Relaxed structures from a DFT study of CF3 adsorbed on Ir(111), with a quarter layer of O in fcc hollows (2×2)

They can include metastable forms and reference structures, such as a clean host or a free molecule. Learned potentials proposed many of the starting structures, and made any amorphous part.

A slab (CF3Ir64O4), relaxed in r2SCAN+rVV10 with the first 32 atoms held:
72
Lattice="10.8437 0 0 -5.4218 9.3909 0 0 0 25" pbc="T T F"
Ir 0 1.565 5
Ir 2.711 1.565 5
Ir 5.422 1.565 5
Ir 8.133 1.565 5
Ir -1.355 3.913 5
Ir 1.355 3.913 5
Ir 4.066 3.913 5
Ir 6.777 3.913 5
Ir -2.711 6.261 5
Ir 0 6.261 5
Ir 2.711 6.261 5
Ir 5.422 6.261 5
Ir -4.066 8.608 5
Ir -1.355 8.608 5
Ir 1.355 8.608 5
Ir 4.066 8.608 5
Ir 1.355 0.783 7.213
Ir 4.066 0.783 7.213
Ir 6.777 0.783 7.213
Ir 9.488 0.783 7.213
Ir 0 3.13 7.213
Ir 2.711 3.13 7.213
Ir 5.422 3.13 7.213
Ir 8.133 3.13 7.213
Ir -1.355 5.478 7.213
Ir 1.355 5.478 7.213
Ir 4.066 5.478 7.213
Ir 6.777 5.478 7.213
Ir -2.711 7.826 7.213
Ir 0 7.826 7.213
Ir 2.711 7.826 7.213
Ir 5.422 7.826 7.213
Ir 1.356 2.335 9.405
Ir 4.072 2.347 9.384
Ir 6.78 2.345 9.401
Ir -1.352 2.352 9.399
Ir -2.703 4.692 9.386
Ir -0.005 4.695 9.404
Ir 2.716 4.691 9.379
Ir 5.424 4.69 9.38
Ir -4.059 7.043 9.376
Ir -1.353 7.041 9.424
Ir 1.342 7.042 9.412
Ir 4.079 7.05 9.4
Ir -5.416 9.385 9.373
Ir -2.706 9.386 9.379
Ir 0.005 9.386 9.384
Ir 2.711 9.386 9.379
Ir 1.377 3.882 11.542
Ir 2.738 6.272 11.546
Ir 0.052 1.569 11.623
Ir 2.667 1.585 11.634
Ir 5.47 1.594 11.636
Ir 8.068 1.594 11.638
Ir -1.338 3.916 11.572
Ir 4.031 3.937 11.559
Ir 6.767 3.851 11.63
Ir -2.702 6.302 11.605
Ir 0.01 6.26 11.612
Ir 5.377 6.288 11.634
Ir -4.066 8.608 11.56
Ir -1.366 8.575 11.619
Ir 1.361 8.58 11.558
Ir 4.078 8.562 11.63
O 4.079 0.793 12.863
O 9.475 0.794 12.854
O 6.777 5.458 12.858
O -0.13 6.198 13.686
F -1.215 4.199 13.895
F 0.948 4.316 14.261
C -0.166 5.108 14.345
F -0.428 5.269 15.634

A slab (CF3Ir64O4), relaxed in r2SCAN+rVV10 with the first 32 atoms held:
72
Lattice="10.8437 0 0 -5.4218 9.3909 0 0 0 25" pbc="T T F"
Ir 0 1.565 5
Ir 2.711 1.565 5
Ir 5.422 1.565 5
Ir 8.133 1.565 5
Ir -1.355 3.913 5
Ir 1.355 3.913 5
Ir 4.066 3.913 5
Ir 6.777 3.913 5
Ir -2.711 6.261 5
Ir 0 6.261 5
Ir 2.711 6.261 5
Ir 5.422 6.261 5
Ir -4.066 8.608 5
Ir -1.355 8.608 5
Ir 1.355 8.608 5
Ir 4.066 8.608 5
Ir 1.355 0.783 7.213
Ir 4.066 0.783 7.213
Ir 6.777 0.783 7.213
Ir 9.488 0.783 7.213
Ir 0 3.13 7.213
Ir 2.711 3.13 7.213
Ir 5.422 3.13 7.213
Ir 8.133 3.13 7.213
Ir -1.355 5.478 7.213
Ir 1.355 5.478 7.213
Ir 4.066 5.478 7.213
Ir 6.777 5.478 7.213
Ir -2.711 7.826 7.213
Ir 0 7.826 7.213
Ir 2.711 7.826 7.213
Ir 5.422 7.826 7.213
Ir 1.357 2.332 9.4
Ir 4.073 2.346 9.384
Ir 6.781 2.345 9.401
Ir -1.352 2.353 9.401
Ir -2.702 4.691 9.389
Ir -0.003 4.698 9.41
Ir 2.718 4.692 9.374
Ir 5.425 4.689 9.38
Ir -4.057 7.042 9.377
Ir -1.349 7.04 9.428
Ir 1.348 7.045 9.404
Ir 4.081 7.051 9.399
Ir -5.414 9.386 9.374
Ir -2.705 9.385 9.381
Ir 0.006 9.386 9.383
Ir 2.712 9.387 9.38
Ir 1.38 3.878 11.536
Ir 2.737 6.27 11.541
Ir 0.054 1.572 11.626
Ir 2.668 1.583 11.635
Ir 5.469 1.59 11.635
Ir 8.068 1.594 11.639
Ir 6.765 3.845 11.631
Ir -1.334 3.919 11.58
Ir 4.027 3.937 11.558
Ir -2.703 6.304 11.608
Ir 0.003 6.252 11.61
Ir 5.372 6.289 11.631
Ir -4.066 8.609 11.561
Ir -1.362 8.572 11.624
Ir 1.361 8.578 11.557
Ir 4.079 8.559 11.631
O 6.763 5.454 12.847
O 4.079 0.791 12.865
O 9.475 0.793 12.852
O 0.165 6.031 13.667
F -1.203 4.197 13.883
C -0.726 5.492 14.409
F -1.874 6.18 14.562
F -0.28 5.171 15.618

A slab (CF3Ir64O4), relaxed in r2SCAN+rVV10 with the first 32 atoms held:
72
Lattice="10.8437 0 0 -5.4218 9.3909 0 0 0 25" pbc="T T F"
Ir 0 1.565 5
Ir 2.711 1.565 5
Ir 5.422 1.565 5
Ir 8.133 1.565 5
Ir -1.355 3.913 5
Ir 1.355 3.913 5
Ir 4.066 3.913 5
Ir 6.777 3.913 5
Ir -2.711 6.261 5
Ir 0 6.261 5
Ir 2.711 6.261 5
Ir 5.422 6.261 5
Ir -4.066 8.608 5
Ir -1.355 8.608 5
Ir 1.355 8.608 5
Ir 4.066 8.608 5
Ir 1.355 0.783 7.213
Ir 4.066 0.783 7.213
Ir 6.777 0.783 7.213
Ir 9.488 0.783 7.213
Ir 0 3.13 7.213
Ir 2.711 3.13 7.213
Ir 5.422 3.13 7.213
Ir 8.133 3.13 7.213
Ir -1.355 5.478 7.213
Ir 1.355 5.478 7.213
Ir 4.066 5.478 7.213
Ir 6.777 5.478 7.213
Ir -2.711 7.826 7.213
Ir 0 7.826 7.213
Ir 2.711 7.826 7.213
Ir 5.422 7.826 7.213
Ir -1.353 2.347 9.38
Ir 1.36 2.332 9.396
Ir 4.073 2.349 9.382
Ir 6.782 2.347 9.399
Ir -2.708 4.691 9.381
Ir -0.001 4.689 9.377
Ir 2.723 4.702 9.4
Ir 5.421 4.692 9.386
Ir -1.364 7.049 9.397
Ir 1.365 7.045 9.411
Ir 4.065 7.04 9.427
Ir 6.776 7.042 9.381
Ir -5.415 9.382 9.373
Ir -2.707 9.389 9.378
Ir 0.014 9.384 9.398
Ir 2.711 9.387 9.394
Ir 1.35 3.891 11.54
Ir -0.038 6.253 11.535
Ir 0.05 1.584 11.629
Ir 2.657 1.593 11.636
Ir 5.48 1.609 11.634
Ir 8.081 1.611 11.633
Ir -1.314 3.931 11.557
Ir 4.039 3.926 11.559
Ir 6.779 3.859 11.636
Ir -2.668 6.287 11.63
Ir 2.714 6.266 11.613
Ir 5.395 6.288 11.631
Ir -1.366 8.545 11.626
Ir -4.056 8.608 11.561
Ir 1.359 8.59 11.584
Ir 4.107 8.585 11.603
O 4.082 0.787 12.837
O 9.476 0.807 12.853
O 6.784 5.465 12.862
O 2.412 6.242 13.67
F 1.522 8.354 13.872
C 2.398 7.282 14.41
F 3.568 7.926 14.571
F 1.883 7.068 15.615

A slab (CF3Ir64O4), relaxed in rev-vdW-DF2 with the first 32 atoms held:
72
Lattice="10.9141 0 0 -5.4571 9.4519 0 0 0 25.1625" pbc="T T F"
Ir 0 1.575 5.032
Ir 2.729 1.575 5.032
Ir 5.457 1.575 5.032
Ir 8.186 1.575 5.032
Ir -1.364 3.938 5.032
Ir 1.364 3.938 5.032
Ir 4.092 3.938 5.032
Ir 6.821 3.938 5.032
Ir -2.729 6.302 5.032
Ir 0 6.302 5.032
Ir 2.729 6.302 5.032
Ir 5.457 6.302 5.032
Ir -4.092 8.664 5.032
Ir -1.364 8.664 5.032
Ir 1.364 8.664 5.032
Ir 4.092 8.664 5.032
Ir 1.364 0.788 7.26
Ir 4.092 0.788 7.26
Ir 6.821 0.788 7.26
Ir 9.55 0.788 7.26
Ir 0 3.15 7.26
Ir 2.729 3.15 7.26
Ir 5.457 3.15 7.26
Ir 8.186 3.15 7.26
Ir -1.364 5.514 7.26
Ir 1.364 5.514 7.26
Ir 4.092 5.514 7.26
Ir 6.821 5.514 7.26
Ir -2.729 7.877 7.26
Ir 0 7.877 7.26
Ir 2.729 7.877 7.26
Ir 5.457 7.877 7.26
Ir 4.098 2.363 9.446
Ir -2.722 4.723 9.444
Ir 2.733 4.723 9.438
Ir 5.459 4.722 9.443
Ir -4.086 7.088 9.44
Ir -5.453 9.448 9.436
Ir -2.724 9.447 9.442
Ir 0.004 9.447 9.444
Ir 2.729 9.448 9.441
Ir 1.365 2.349 9.469
Ir -1.361 2.367 9.454
Ir 6.823 2.36 9.467
Ir -0.004 4.729 9.464
Ir -1.361 7.086 9.491
Ir 1.35 7.086 9.472
Ir 4.105 7.097 9.464
Ir -1.345 3.942 11.639
Ir 1.382 3.91 11.617
Ir 4.056 3.962 11.634
Ir 2.754 6.311 11.621
Ir 1.369 8.638 11.631
Ir -4.093 8.665 11.635
Ir 0.048 1.581 11.698
Ir 2.686 1.595 11.707
Ir 5.503 1.603 11.708
Ir 8.126 1.604 11.712
Ir 6.814 3.882 11.703
Ir -2.721 6.337 11.679
Ir 0.009 6.298 11.693
Ir 5.415 6.327 11.707
Ir -1.375 8.636 11.69
Ir 4.103 8.62 11.703
O 9.536 0.799 12.943
O 6.82 5.494 12.948
O 4.106 0.799 12.951
O -0.09 6.292 13.77
F -1.181 4.307 14.114
F 1.005 4.419 14.413
C -0.125 5.219 14.485
F -0.339 5.47 15.784

A slab (CF3Ir64O4), relaxed in vdW-DF2 with the first 32 atoms held:
72
Lattice="11.2731 0 0 -5.6365 9.7628 0 0 0 25.99" pbc="T T F"
Ir 0 1.627 5.198
Ir 2.818 1.627 5.198
Ir 5.637 1.627 5.198
Ir 8.455 1.627 5.198
Ir -1.409 4.068 5.198
Ir 1.409 4.068 5.198
Ir 4.227 4.068 5.198
Ir 7.045 4.068 5.198
Ir -2.818 6.509 5.198
Ir 0 6.509 5.198
Ir 2.818 6.509 5.198
Ir 5.637 6.509 5.198
Ir -4.227 8.949 5.198
Ir -1.409 8.949 5.198
Ir 1.409 8.949 5.198
Ir 4.227 8.949 5.198
Ir 1.409 0.814 7.499
Ir 4.227 0.814 7.499
Ir 7.045 0.814 7.499
Ir 9.864 0.814 7.499
Ir 0 3.254 7.499
Ir 2.818 3.254 7.499
Ir 5.637 3.254 7.499
Ir 8.455 3.254 7.499
Ir -1.409 5.695 7.499
Ir 1.409 5.695 7.499
Ir 4.227 5.695 7.499
Ir 7.045 5.695 7.499
Ir -2.818 8.136 7.499
Ir 0 8.136 7.499
Ir 2.818 8.136 7.499
Ir 5.637 8.136 7.499
Ir 4.232 2.438 9.747
Ir -2.813 4.879 9.744
Ir 2.824 4.878 9.734
Ir 5.641 4.879 9.745
Ir -4.218 7.322 9.745
Ir -5.631 9.758 9.741
Ir -2.813 9.757 9.746
Ir 0.004 9.758 9.744
Ir 2.818 9.762 9.744
Ir -1.409 2.443 9.755
Ir 1.406 2.424 9.773
Ir 7.044 2.44 9.777
Ir -0.009 4.887 9.764
Ir -1.409 7.321 9.794
Ir 1.389 7.321 9.773
Ir 4.242 7.335 9.767
Ir 1.424 4.039 11.991
Ir -1.389 4.072 12.004
Ir 4.18 4.098 12.004
Ir 2.843 6.519 11.995
Ir 1.413 8.919 12.003
Ir -4.232 8.952 12.01
Ir 0.093 1.67 12.107
Ir 2.723 1.685 12.118
Ir 5.716 1.68 12.116
Ir 8.344 1.685 12.121
Ir 7.034 3.963 12.113
Ir 0.005 6.506 12.083
Ir -2.757 6.576 12.087
Ir 5.53 6.564 12.119
Ir 4.227 8.847 12.111
Ir -1.422 8.861 12.098
O 4.235 0.823 13.264
O 9.844 0.828 13.25
O 7.042 5.68 13.252
O -0.023 6.523 14.235
F -1.156 4.561 14.679
F 1.076 4.621 14.877
C -0.058 5.47 14.979
F -0.195 5.756 16.304

A slab (Ir64O4), relaxed in vdW-DF2 with the first 32 atoms held:
68
Lattice="11.2731 0 0 -5.6365 9.7628 0 0 0 25.99" pbc="T T F"
Ir 0 1.627 5.198
Ir 2.818 1.627 5.198
Ir 5.637 1.627 5.198
Ir 8.455 1.627 5.198
Ir -1.409 4.068 5.198
Ir 1.409 4.068 5.198
Ir 4.227 4.068 5.198
Ir 7.045 4.068 5.198
Ir -2.818 6.509 5.198
Ir 0 6.509 5.198
Ir 2.818 6.509 5.198
Ir 5.637 6.509 5.198
Ir -4.227 8.949 5.198
Ir -1.409 8.949 5.198
Ir 1.409 8.949 5.198
Ir 4.227 8.949 5.198
Ir 1.409 0.814 7.499
Ir 4.227 0.814 7.499
Ir 7.045 0.814 7.499
Ir 9.864 0.814 7.499
Ir 0 3.254 7.499
Ir 2.818 3.254 7.499
Ir 5.637 3.254 7.499
Ir 8.455 3.254 7.499
Ir -1.409 5.695 7.499
Ir 1.409 5.695 7.499
Ir 4.227 5.695 7.499
Ir 7.045 5.695 7.499
Ir -2.818 8.136 7.499
Ir 0 8.136 7.499
Ir 2.818 8.136 7.499
Ir 5.637 8.136 7.499
Ir -1.403 2.444 9.742
Ir 4.232 2.439 9.743
Ir -2.812 4.879 9.745
Ir 2.822 4.879 9.737
Ir 5.64 4.878 9.743
Ir -4.21 7.321 9.741
Ir -2.808 9.748 9.741
Ir -5.633 9.76 9.736
Ir 0.006 9.759 9.745
Ir 2.818 9.756 9.741
Ir 1.404 2.422 9.768
Ir 7.046 2.44 9.778
Ir -0.008 4.925 9.798
Ir -1.387 7.31 9.818
Ir 1.368 7.308 9.797
Ir 4.241 7.336 9.767
Ir 1.434 4.016 11.997
Ir -1.404 4.05 12.002
Ir 4.182 4.094 12.009
Ir 2.874 6.513 11.997
Ir -4.238 8.955 12.011
Ir 1.425 8.952 12.003
Ir 0.088 1.666 12.1
Ir 2.73 1.684 12.122
Ir 5.714 1.683 12.121
Ir 8.345 1.69 12.126
Ir 7.036 3.972 12.12
Ir -2.786 6.572 12.087
Ir 5.541 6.557 12.121
Ir -1.448 8.89 12.088
Ir 4.237 8.854 12.101
Ir 0.011 6.503 12.187
O 4.233 0.835 13.286
O 9.846 0.823 13.261
O 7.03 5.679 13.284
O 0.1 6.431 13.985
